Relaxed surfaces of HgAsBi (Pmn21)

Miller indices refer to the conventional cell with roughly a = 4.2 Å, b = 8.9 Å, c = 4.4 Å. A slab's termination, or an adsorbate's site, needn't be the most stable one. Unless it was free, the lattice is the bulk crystal's, which may come from another functional.

A (031) slab (10 As, 10 Bi and 10 Hg atoms), relaxed in r2SCAN+rVV10 with the first 10 atoms held:
30
Lattice="4.1388 0 0 0 15.9815 0 0 0 26.5761" pbc="T T F"
Hg 2.069 10.354 11.063
As 0 1.387 11.916
Hg 0 12.406 11.987
Bi 0 7.004 12.136
As 2.069 8.521 13.209
Bi 2.069 3.51 13.39
Hg 2.069 14.056 13.516
Hg 0 0.126 14.44
As 0 5.089 14.369
Bi 0 10.706 14.589
Bi 0 15.374 7.246
As 2.069 0.933 8.226
Hg 2.069 6.798 8.511
Bi 2.069 11.887 8.546
Hg 0 8.847 9.352
As 0 13.537 9.369
Bi 0 3.222 9.739
As 2.069 4.745 10.735
Bi 2.069 15.793 10.87
As 2.069 12.225 15.674
Hg 2.069 1.705 15.946
Bi 2.069 7.309 15.858
As 0 8.884 16.789
Hg 0 3.484 17.067
Bi 0 14.591 17.214
As 2.069 0.2 18.137
Hg 2.069 5.284 18.214
Bi 2.069 11.212 18.331
Hg 0 7.228 19.333
As 0 12.755 19.314
